Relaxed structures from a DFT study of a Si dangling bond (backed by three Si, a model of the Pb1 centre) near the interface of SiO2 on Si(001)

They can include metastable forms and reference structures, such as a clean host or a free molecule. Learned potentials proposed many of the starting structures, and made any amorphous part.

A reaction's end (FH7O86Si166), relaxed in r2SCAN:
260
Lattice="12.1738 0 0 0 12.1738 0 -0.3008 0.1299 29.8115" pbc="T T T"
O 5.959 6.097 0.116
Si 9.515 11.316 0.144
O 3.825 1.375 0.226
Si 2.365 8.921 0.416
O 10.588 10.157 0.487
Si 2.269 0.924 0.552
Si 4.473 5.56 0.644
F 4.885 9.811 0.627
Si 5.303 1.926 0.703
Si 11.924 3.916 0.74
Si 7.454 6.633 0.678
Si 11.688 7.657 0.653
Si 7.299 10.634 0.655
Si 9.572 3.315 0.906
O 10.073 0.394 0.996
Si 2.309 10.979 1.691
Si 3.5 7.343 1.829
Si 6.169 0.097 1.918
Si 7.257 8.623 1.926
Si 10.954 9.445 1.945
Si 1.136 2.446 1.961
Si 8.421 4.99 2.044
Si 12.106 5.864 2.005
Si 4.833 3.744 2.073
Si 9.726 1.43 2.225
Si 4.201 11.568 3.13
Si 5.347 8.031 3.217
Si 0.537 10.422 3.201
Si 2.938 3.149 3.325
Si 1.768 6.644 3.278
Si 9.074 9.107 3.336
Si 7.853 0.708 3.421
Si 6.655 4.297 3.414
Si 10.255 5.564 3.407
Si 11.616 1.816 3.484
Si 3.57 1.222 4.559
Si 6.008 6.203 4.634
Si 1.149 8.555 4.569
Si 4.772 9.815 4.621
Si 10.896 3.701 4.723
Si 2.381 4.924 4.736
Si 8.465 10.977 4.669
Si -0.032 12.126 4.742
Si 7.237 2.493 4.785
Si 9.679 7.362 4.772
Si 1.805 0.619 6.025
Si 5.358 1.843 6.015
Si 4.223 5.545 6.04
Si 11.544 7.981 6.04
Si 2.959 9.166 5.981
Si 6.614 10.382 6.007
Si 9.081 3.087 6.094
Si 0.542 4.322 6.069
Si 7.817 6.752 6.059
Si 10.275 11.57 6.059
Si 9.682 1.24 7.41
Si 1.162 2.463 7.378
Si 4.797 3.686 7.378
Si 8.443 4.921 7.42
Si -0.054 6.149 7.412
Si 3.588 7.364 7.388
Si 7.22 8.574 7.411
Si 10.894 9.769 7.43
Si 2.377 10.974 7.388
Si 6.003 12.204 7.38
Si 7.834 0.647 8.742
Si 2.978 3.089 8.743
Si 11.51 1.866 8.752
Si 6.614 4.284 8.763
Si 10.283 5.533 8.759
Si 1.774 6.739 8.761
Si 5.407 7.95 8.775
Si 9.055 9.155 8.779
Si 0.548 10.405 8.766
Si 4.19 11.583 8.753
Si -0.062 0.062 10.126
Si 3.577 1.256 10.097
Si 7.244 2.469 10.12
Si 10.909 3.702 10.114
Si 2.389 4.908 10.119
Si 6 6.103 10.14
Si 9.648 7.315 10.145
Si 1.137 8.56 10.104
Si 4.799 9.776 10.125
Si 8.445 11.006 10.109
Si 1.76 0.67 11.489
Si 5.404 1.855 11.454
Si 9.073 3.111 11.474
Si 0.58 4.286 11.478
Si 4.183 5.505 11.529
Si 7.826 6.687 11.518
Si 11.49 7.935 11.466
Si 2.962 9.148 11.453
Si 6.621 10.404 11.472
Si 10.269 11.633 11.463
Si 6.005 0.058 12.838
Si 9.688 1.304 12.829
Si -0.024 6.109 12.819
Si 7.196 8.556 12.799
Si 10.84 9.774 12.777
Si 2.343 10.97 12.778
Si 1.196 2.492 12.898
Si 4.817 3.646 12.858
Si 8.455 4.872 12.927
Si 3.541 7.356 12.865
Si 8.999 9.204 14.131
Si 0.508 10.331 14.097
Si 4.15 11.559 14.143
Si 7.838 0.753 14.171
Si 11.505 1.908 14.217
Si 10.365 5.518 14.196
Si 5.382 7.985 14.179
Si 3.059 3.018 14.294
Si 6.587 4.232 14.289
Si 1.745 6.703 14.262
Si 9.727 7.408 15.448
Si -0.093 12.159 15.425
Si 5.983 6.169 15.503
Si 8.376 11.072 15.45
Si 3.597 1.109 15.638
Si 10.93 3.715 15.644
Si 2.51 4.894 15.612
Si 1.056 8.552 15.57
Si 4.781 9.789 15.565
Si 7.158 2.398 15.758
Si 7.95 6.596 16.664
Si 10.288 11.447 16.733
Si 1.779 0.111 16.815
Si 2.834 9.361 16.832
Si 6.448 10.932 16.794
Si 8.898 3.558 16.897
Si 0.686 4.326 16.937
Si 11.256 8.47 16.902
Si 5.545 1.056 17.009
Si 4.309 5.576 17.027
O 8.303 5.07 17.147
O 10.742 9.967 17.273
O 2.328 10.831 17.337
O 0.399 5.787 17.599
H 4.799 4.353 17.734
H 10.046 0.163 17.9
O 7.849 7.628 17.926
O 1.258 0.773 18.209
O 1.039 3.363 18.212
O 3.065 8.43 18.177
O 6.891 10.164 18.192
O 9.242 3.105 18.436
O 11.35 7.849 18.412
Si 4.139 7.303 18.663
Si 11.717 6.348 18.848
Si 7.026 8.677 18.828
O 10.379 5.471 19.006
O 5.533 8.078 18.973
Si 1.58 2.098 19.058
Si 4.608 1.354 19.206
O 3.192 2.191 19.25
Si 9.672 4.151 19.607
O 4.337 12.024 19.8
O 3.708 6.718 20.14
O 5.616 2.148 20.2
O 0.44 6.328 20.174
O 7.82 8.806 20.225
O 8.395 4.64 20.44
O 0.781 1.975 20.463
O 10.756 3.414 20.514
H 2.143 10.995 20.57
O 6.059 5.717 20.801
Si 3.469 11.387 21.04
O 10.58 0.862 21.138
O 7.996 1.475 21.074
H 2.405 7.95 21.122
O 8.698 11.143 21.125
Si 11.528 2.186 21.192
Si 4.695 6.354 21.396
Si 6.549 2.033 21.515
Si 7.263 4.926 21.531
Si 8.118 9.693 21.544
Si 9.097 0.436 21.648
Si 0.544 6.908 21.673
O 4.22 10.1 21.672
O 1.734 7.99 21.812
O 6.726 3.519 22.133
O 11.324 7.617 22.062
O 3.341 0.349 22.191
O 5.058 7.697 22.207
O 3.99 5.241 22.329
O 6.728 9.809 22.351
O 9.211 9.032 22.511
O 5.858 1.071 22.634
O 0.763 5.62 22.63
Si 5.232 9.256 22.594
O 11.759 2.626 22.731
O 7.771 5.845 22.766
Si 4.329 1.132 23.197
O 3.89 2.681 23.163
O 9.965 4.572 23.199
Si 10.396 8.223 23.222
O 9.003 0.521 23.265
Si 3.867 4.226 23.584
Si 10.978 3.494 23.852
Si 8.948 5.647 23.86
O 9.731 7.035 24.111
Si 1.055 5.267 24.171
O 11.295 9.137 24.22
O 4.953 9.426 24.191
O 2.449 4.488 24.301
O 11.265 0.23 24.471
Si 9.814 0.927 24.594
O 4.229 0.445 24.669
O 10.058 2.516 24.745
O -0.104 4.284 24.744
O 5.036 4.502 24.678
O 1.668 12.015 24.934
O 1.083 6.638 25.009
O 4.801 7.043 25.133
O 8.377 5.102 25.261
Si 5.412 8.504 25.447
O 7.034 8.512 25.61
Si 0.199 12.156 25.605
Si 3.057 12.284 25.734
Si 11.166 9.371 25.827
O 9.035 0.448 25.9
Si 4.939 5.607 25.858
O 9.572 9.434 26.07
O -0.241 10.736 26.294
O 2.203 8.505 26.435
Si 1.068 7.346 26.456
O 0.299 1.307 26.576
O 11.823 8.116 26.636
Si 8.065 9.268 26.617
O 2.895 1.391 26.72
Si 7.743 5.054 26.739
O 3.251 10.997 26.696
O 3.665 5.248 26.765
O 6.273 5.725 26.75
O 7.467 10.755 26.842
O 4.761 8.97 26.868
O 7.461 3.53 27.177
Si 3.249 9.464 27.181
Si 8.297 12.093 27.216
Si 1.547 1.923 27.459
O 1.742 3.544 27.612
O 1.369 6.199 27.576
O 7.288 1.022 27.807
Si 2.466 5.002 27.81
O 8.724 5.854 27.757
O 8.17 8.452 28.003
Si 7.287 2.516 28.419
O 9.385 11.746 28.362
Si 8.71 7.132 28.787
O 2.934 9.359 28.791
O 1.279 1.21 28.89
H -0.141 4.3 29.148
H 6.424 10.619 29.111
O 5.883 2.626 29.237
O 3.148 5.162 29.273
O 10.227 7.408 29.346
O 8.555 2.819 29.367
H 4.143 9.783 29.595
O 0.605 8.425 29.776

A reaction's end (FH7O86Si166), relaxed in r2SCAN:
260
Lattice="12.1738 0 0 0 12.1738 0 -0.3008 0.1299 29.8115" pbc="T T T"
O 0.972 8.333 0.012
O 5.986 6.079 0.113
Si 9.395 11.246 0.107
O 3.812 1.446 0.239
Si 2.469 8.963 0.399
Si 2.272 0.94 0.545
O 10.474 10.12 0.511
Si 4.494 5.557 0.638
Si 11.737 7.683 0.645
Si 5.311 1.939 0.707
Si 11.93 3.924 0.748
Si 7.474 6.625 0.676
Si 7.154 10.536 0.69
Si 9.586 3.314 0.913
O 9.868 0.345 0.972
Si 2.34 10.992 1.684
Si 3.533 7.35 1.821
Si 6.12 0.079 1.925
Si 10.939 9.437 1.95
Si 1.127 2.44 1.959
Si 12.12 5.88 1.998
Si 7.233 8.569 1.986
Si 4.841 3.748 2.081
Si 8.431 4.985 2.051
Si 9.673 1.404 2.209
Si 0.543 10.423 3.182
Si 4.185 11.562 3.156
Si 2.936 3.143 3.322
Si 1.786 6.651 3.267
Si 5.333 8.004 3.26
Si 7.824 0.686 3.431
Si 6.66 4.295 3.422
Si 10.266 5.565 3.402
Si 9.073 9.099 3.359
Si 11.592 1.781 3.45
Si 3.558 1.224 4.571
Si 1.146 8.553 4.558
Si 4.765 9.807 4.64
Si 10.888 3.679 4.699
Si 2.379 4.921 4.728
Si 6.002 6.18 4.662
Si 8.458 10.969 4.684
Si -0.034 12.116 4.734
Si 7.218 2.481 4.789
Si 9.674 7.346 4.785
Si 1.793 0.615 6.029
Si 5.346 1.836 6.027
Si 11.543 7.976 6.037
Si 2.946 9.161 5.989
Si 6.608 10.373 6.022
Si 9.076 3.073 6.084
Si 0.533 4.308 6.052
Si 4.211 5.529 6.054
Si 7.813 6.741 6.073
Si 10.276 11.563 6.06
Si 9.681 1.234 7.409
Si 1.154 2.46 7.378
Si 4.788 3.676 7.392
Si 8.439 4.904 7.422
Si -0.06 6.136 7.402
Si 3.579 7.356 7.392
Si 7.217 8.565 7.422
Si 10.892 9.761 7.431
Si 2.369 10.971 7.393
Si 5.997 12.199 7.389
Si 7.833 0.642 8.744
Si 11.505 1.862 8.754
Si 2.967 3.081 8.751
Si 6.61 4.275 8.768
Si 10.28 5.524 8.758
Si 1.764 6.728 8.76
Si 5.399 7.942 8.78
Si 9.054 9.149 8.784
Si 0.542 10.399 8.77
Si 4.183 11.577 8.758
Si -0.066 0.058 10.129
Si 3.57 1.248 10.104
Si 7.241 2.462 10.125
Si 10.906 3.697 10.117
Si 2.382 4.901 10.123
Si 5.996 6.096 10.143
Si 9.645 7.307 10.145
Si 1.131 8.551 10.104
Si 4.793 9.769 10.128
Si 8.443 11.001 10.112
Si 1.754 0.664 11.494
Si 5.399 1.848 11.457
Si 9.07 3.106 11.477
Si 0.575 4.28 11.483
Si 4.178 5.498 11.531
Si 7.823 6.682 11.519
Si 11.486 7.928 11.469
Si 2.955 9.14 11.454
Si 6.617 10.399 11.474
Si 10.266 11.63 11.467
Si 9.686 1.3 12.832
Si -0.027 6.105 12.822
Si 7.194 8.551 12.801
Si 10.837 9.769 12.779
Si 2.338 10.963 12.781
Si 6.001 12.226 12.84
Si 1.192 2.487 12.903
Si 4.813 3.64 12.86
Si 8.452 4.868 12.93
Si 3.538 7.35 12.867
Si 8.996 9.2 14.133
Si 0.504 10.326 14.101
Si 4.145 11.555 14.145
Si 7.835 0.75 14.172
Si 11.502 1.905 14.222
Si 10.362 5.514 14.199
Si 5.378 7.982 14.18
Si 3.056 3.014 14.298
Si 6.584 4.228 14.29
Si 1.742 6.699 14.264
Si -0.096 12.155 15.429
Si 5.98 6.165 15.503
Si 9.726 7.404 15.451
Si 8.373 11.068 15.451
Si 3.594 1.104 15.64
Si 10.928 3.714 15.649
Si 2.51 4.892 15.616
Si 1.054 8.549 15.573
Si 4.778 9.785 15.566
Si 7.156 2.394 15.758
Si 7.947 6.592 16.664
Si 10.284 11.443 16.736
Si 1.777 0.108 16.82
Si 2.833 9.358 16.834
Si 6.445 10.931 16.794
Si 8.894 3.555 16.9
Si 0.686 4.326 16.939
Si 11.255 8.467 16.905
Si 5.544 1.053 17.009
Si 4.309 5.575 17.032
O 8.296 5.066 17.145
O 10.738 9.963 17.273
O 2.326 10.827 17.339
O 0.404 5.788 17.604
H 4.801 4.352 17.737
H 10.041 0.159 17.903
O 7.846 7.626 17.923
O 1.257 0.771 18.214
O 1.04 3.36 18.21
O 3.067 8.428 18.179
O 6.891 10.162 18.19
O 9.237 3.104 18.439
O 11.354 7.849 18.415
Si 4.142 7.304 18.669
Si 7.029 8.677 18.828
Si 11.717 6.346 18.851
O 10.375 5.472 18.993
O 5.536 8.079 18.978
Si 1.583 2.099 19.06
Si 4.61 1.355 19.206
O 3.195 2.192 19.245
Si 9.672 4.155 19.605
O 4.341 12.024 19.796
O 3.708 6.719 20.145
O 5.617 2.153 20.197
O 0.43 6.319 20.181
O 7.837 8.809 20.218
O 8.399 4.648 20.441
O 0.788 1.983 20.466
O 10.764 3.425 20.508
H 2.143 11.006 20.565
O 6.058 5.716 20.798
Si 3.469 11.393 21.038
O 10.586 0.878 21.139
O 7.998 1.48 21.062
H 2.405 7.955 21.112
O 8.713 11.152 21.112
Si 11.534 2.201 21.194
Si 4.699 6.358 21.4
Si 6.552 2.037 21.511
Si 7.264 4.93 21.531
Si 8.126 9.705 21.534
Si 9.102 0.447 21.64
Si 0.539 6.923 21.673
O 4.213 10.104 21.673
O 1.723 8.014 21.789
O 6.733 3.521 22.131
O 11.316 7.633 22.052
O 3.346 0.362 22.182
O 5.069 7.706 22.199
O 3.994 5.25 22.338
O 6.727 9.83 22.322
O 9.208 9.048 22.516
O 5.863 1.073 22.628
O 0.767 5.651 22.647
Si 5.239 9.266 22.587
O 11.767 2.651 22.73
O 7.767 5.853 22.765
Si 4.335 1.136 23.194
O 3.903 2.687 23.164
O 9.961 4.585 23.2
Si 10.396 8.236 23.22
O 9.001 0.535 23.256
Si 3.869 4.23 23.59
Si 10.982 3.514 23.852
Si 8.945 5.661 23.86
O 9.73 7.047 24.107
Si 1.062 5.287 24.185
O 11.3 9.141 24.219
O 4.981 9.435 24.184
O 2.444 4.484 24.297
O 11.276 0.246 24.441
Si 9.827 0.939 24.576
O 4.235 0.441 24.66
O 10.062 2.528 24.738
O -0.108 4.309 24.749
O 5.033 4.509 24.688
O 1.666 12.036 24.901
O 1.115 6.648 25.035
O 4.808 7.054 25.123
O 8.374 5.123 25.263
Si 5.426 8.513 25.445
O 7.053 8.498 25.61
Si 0.204 12.168 25.582
Si 3.054 12.269 25.715
Si 11.177 9.378 25.826
O 9.068 0.447 25.89
Si 4.935 5.626 25.86
O 9.582 9.434 26.076
O -0.242 10.754 26.277
Si 1.095 7.355 26.485
O 2.255 8.477 26.507
O 0.296 1.312 26.565
O 11.85 8.135 26.64
Si 8.068 9.277 26.614
O 2.889 1.382 26.7
Si 7.741 5.086 26.743
O 3.218 10.969 26.65
O 3.657 5.27 26.764
O 6.267 5.745 26.758
O 7.457 10.768 26.8
O 4.798 8.987 26.861
O 7.462 3.561 27.183
Si 3.298 9.471 27.235
Si 8.303 12.091 27.184
Si 1.55 1.919 27.446
O 1.754 3.538 27.615
O 1.353 6.186 27.6
O 7.346 1.05 27.801
Si 2.467 5.003 27.814
O 8.725 5.893 27.754
O 8.186 8.493 28.023
H 5.153 12.106 28.131
H 4.617 0.439 28.17
O 9.352 11.674 28.344
Si 7.318 2.538 28.418
Si 8.741 7.168 28.789
O 2.994 9.403 28.827
O 1.288 1.202 28.88
H -0.148 4.288 29.149
F 5.981 10.314 29.192
O 5.925 2.627 29.26
O 8.593 2.86 29.349
O 3.164 5.157 29.275
O 10.268 7.432 29.337

A reaction's end (FH7O86Si166), relaxed in r2SCAN:
260
Lattice="12.1738 0 0 0 12.1738 0 -0.3008 0.1299 29.8115" pbc="T T T"
O 0.983 8.326 0.003
O 5.99 6.072 0.105
Si 9.395 11.252 0.133
O 3.783 1.472 0.255
Si 2.475 8.963 0.399
Si 2.256 0.934 0.543
O 10.461 10.091 0.476
Si 4.498 5.553 0.64
Si 11.748 7.675 0.636
Si 5.294 1.926 0.697
Si 11.923 3.911 0.742
Si 7.478 6.615 0.677
Si 7.159 10.537 0.652
Si 9.582 3.282 0.911
O 9.913 0.3 1.042
Si 2.338 10.989 1.683
Si 3.537 7.349 1.819
Si 6.123 0.068 1.903
Si 10.935 9.43 1.928
Si 1.116 2.432 1.961
Si 8.43 4.965 2.042
Si 12.121 5.87 1.99
Si 7.24 8.574 1.962
Si 4.845 3.74 2.076
Si 9.675 1.396 2.239
Si 4.19 11.56 3.145
Si 5.342 8.008 3.247
Si 0.535 10.421 3.17
Si 2.934 3.14 3.313
Si 1.787 6.646 3.261
Si 9.072 9.091 3.346
Si 7.804 0.687 3.429
Si 6.659 4.29 3.421
Si 10.265 5.557 3.393
Si 11.591 1.789 3.47
Si 1.142 8.551 4.548
Si 3.56 1.221 4.563
Si 4.767 9.806 4.632
Si 10.888 3.685 4.707
Si 2.381 4.918 4.723
Si 6.007 6.183 4.653
Si 8.454 10.964 4.672
Si -0.035 12.11 4.731
Si 7.215 2.481 4.792
Si 9.675 7.342 4.774
Si 1.795 0.61 6.022
Si 5.342 1.836 6.026
Si 4.214 5.529 6.046
Si 11.542 7.972 6.03
Si 2.945 9.158 5.978
Si 6.608 10.37 6.016
Si 9.073 3.073 6.086
Si 0.537 4.311 6.053
Si 7.816 6.74 6.068
Si 10.271 11.559 6.053
Si 9.68 1.23 7.405
Si 1.155 2.456 7.373
Si 4.786 3.677 7.389
Si 8.438 4.904 7.42
Si -0.058 6.137 7.402
Si 3.578 7.355 7.384
Si 7.216 8.562 7.417
Si 10.889 9.758 7.424
Si 2.369 10.967 7.387
Si 5.996 12.196 7.384
Si 7.832 0.64 8.741
Si 11.505 1.859 8.749
Si 2.966 3.08 8.747
Si 6.608 4.274 8.766
Si 10.28 5.523 8.755
Si 1.766 6.729 8.758
Si 5.399 7.94 8.774
Si 9.053 9.147 8.78
Si 0.54 10.396 8.764
Si 4.182 11.574 8.754
Si -0.067 0.055 10.124
Si 3.569 1.247 10.099
Si 7.24 2.46 10.121
Si 10.905 3.694 10.113
Si 2.381 4.9 10.12
Si 5.994 6.095 10.14
Si 9.645 7.305 10.142
Si 1.131 8.551 10.101
Si 4.793 9.766 10.124
Si 8.442 10.999 10.109
Si 1.753 0.662 11.49
Si 5.398 1.846 11.454
Si 9.069 3.104 11.474
Si 0.574 4.279 11.48
Si 4.176 5.497 11.529
Si 7.821 6.68 11.516
Si 11.485 7.927 11.466
Si 2.955 9.139 11.452
Si 6.617 10.397 11.471
Si 10.266 11.628 11.463
Si 9.685 1.299 12.83
Si -0.028 6.103 12.82
Si 7.193 8.55 12.798
Si 10.836 9.768 12.777
Si 2.338 10.962 12.778
Si 6 12.224 12.837
Si 1.191 2.485 12.9
Si 4.812 3.639 12.858
Si 8.451 4.866 12.927
Si 3.536 7.349 12.864
Si 8.995 9.199 14.131
Si 0.504 10.325 14.099
Si 4.145 11.554 14.143
Si 7.834 0.748 14.17
Si 11.501 1.904 14.22
Si 10.36 5.513 14.197
Si 5.377 7.981 14.177
Si 3.055 3.013 14.296
Si 6.582 4.227 14.288
Si 1.741 6.697 14.263
Si 9.725 7.403 15.449
Si 8.372 11.067 15.449
Si -0.097 12.154 15.427
Si 5.979 6.164 15.501
Si 3.593 1.103 15.639
Si 10.927 3.712 15.647
Si 2.509 4.891 15.614
Si 1.053 8.547 15.572
Si 4.777 9.784 15.564
Si 7.154 2.393 15.756
Si 7.945 6.591 16.663
Si 10.284 11.441 16.734
Si 1.775 0.107 16.818
Si 2.832 9.357 16.833
Si 6.444 10.93 16.792
Si 8.892 3.554 16.897
Si 0.685 4.324 16.938
Si 11.254 8.465 16.903
Si 5.543 1.052 17.009
Si 4.309 5.575 17.032
O 8.295 5.065 17.144
O 10.737 9.961 17.273
O 2.325 10.826 17.338
O 0.404 5.786 17.604
H 4.8 4.351 17.736
H 10.04 0.157 17.901
O 7.844 7.623 17.924
O 1.255 0.769 18.213
O 1.037 3.358 18.21
O 3.066 8.429 18.179
O 6.89 10.161 18.189
O 9.233 3.102 18.437
O 11.352 7.846 18.414
Si 4.141 7.304 18.669
Si 11.715 6.343 18.85
Si 7.028 8.677 18.828
O 10.374 5.468 18.991
O 5.534 8.08 18.981
Si 1.579 2.096 19.059
Si 4.608 1.354 19.207
O 3.191 2.189 19.247
Si 9.668 4.152 19.603
O 4.34 12.023 19.8
O 3.706 6.722 20.146
O 5.613 2.153 20.2
O 0.424 6.315 20.183
O 7.837 8.812 20.217
O 8.395 4.649 20.438
O 0.782 1.98 20.465
O 10.756 3.421 20.51
H 2.142 11.011 20.577
O 6.057 5.723 20.801
Si 3.47 11.397 21.045
O 7.997 1.485 21.064
H 2.4 7.956 21.109
O 8.705 11.156 21.12
O 10.583 0.876 21.152
Si 11.531 2.2 21.196
Si 4.695 6.361 21.402
Si 6.55 2.041 21.513
Si 7.262 4.934 21.529
Si 8.124 9.705 21.536
Si 9.095 0.45 21.647
Si 0.537 6.921 21.673
O 4.214 10.108 21.681
O 1.715 8.018 21.784
O 6.73 3.526 22.131
O 11.314 7.625 22.059
O 3.35 0.369 22.187
O 5.059 7.705 22.209
O 3.992 5.249 22.337
O 6.727 9.823 22.327
O 9.211 9.051 22.515
O 5.867 1.077 22.634
O 0.774 5.651 22.647
Si 5.237 9.265 22.593
O 11.767 2.654 22.731
O 7.768 5.856 22.763
Si 4.339 1.138 23.202
O 3.911 2.691 23.178
O 9.967 4.595 23.198
Si 10.394 8.237 23.223
O 8.986 0.542 23.264
Si 3.872 4.236 23.595
Si 10.984 3.521 23.851
Si 8.945 5.665 23.859
O 9.722 7.054 24.114
Si 1.065 5.289 24.187
O 11.3 9.142 24.22
O 4.984 9.44 24.191
O 2.448 4.487 24.304
O 11.258 0.247 24.449
Si 9.817 0.952 24.579
O 4.241 0.439 24.667
O 10.058 2.539 24.736
O -0.106 4.312 24.75
O 5.037 4.53 24.688
O 1.66 12.078 24.874
O 1.115 6.651 25.035
O 4.816 7.072 25.162
O 8.373 5.119 25.26
Si 5.435 8.534 25.461
O 7.064 8.519 25.613
Si 0.206 12.183 25.574
Si 3.045 12.277 25.712
Si 11.196 9.386 25.827
O 9.049 0.478 25.901
Si 4.937 5.631 25.874
O 9.6 9.454 26.093
O -0.221 10.762 26.268
Si 1.107 7.348 26.491
O 2.29 8.441 26.526
O 0.288 1.32 26.565
O 11.87 8.146 26.643
Si 8.089 9.272 26.624
O 3.152 10.951 26.612
O 2.882 1.388 26.693
Si 7.75 5.077 26.742
O 3.658 5.265 26.771
O 6.273 5.727 26.771
O 7.478 10.763 26.847
O 4.819 9.037 26.875
O 7.487 3.544 27.182
Si 3.299 9.482 27.238
Si 8.315 12.098 27.197
Si 1.547 1.915 27.449
O 1.753 3.534 27.624
O 1.345 6.171 27.601
O 7.264 1.031 27.771
Si 2.466 4.996 27.82
O 8.737 5.874 27.755
H 5.769 0.363 27.967
O 8.195 8.47 28.02
F 4.919 12.212 28.212
Si 7.303 2.538 28.419
O 9.353 11.767 28.382
Si 8.753 7.148 28.793
O 3.009 9.418 28.833
O 1.274 1.193 28.877
H -0.157 4.27 29.141
O 5.905 2.624 29.24
H 6.111 10.367 29.221
O 3.163 5.157 29.279
O 10.282 7.415 29.326
O 8.584 2.782 29.357
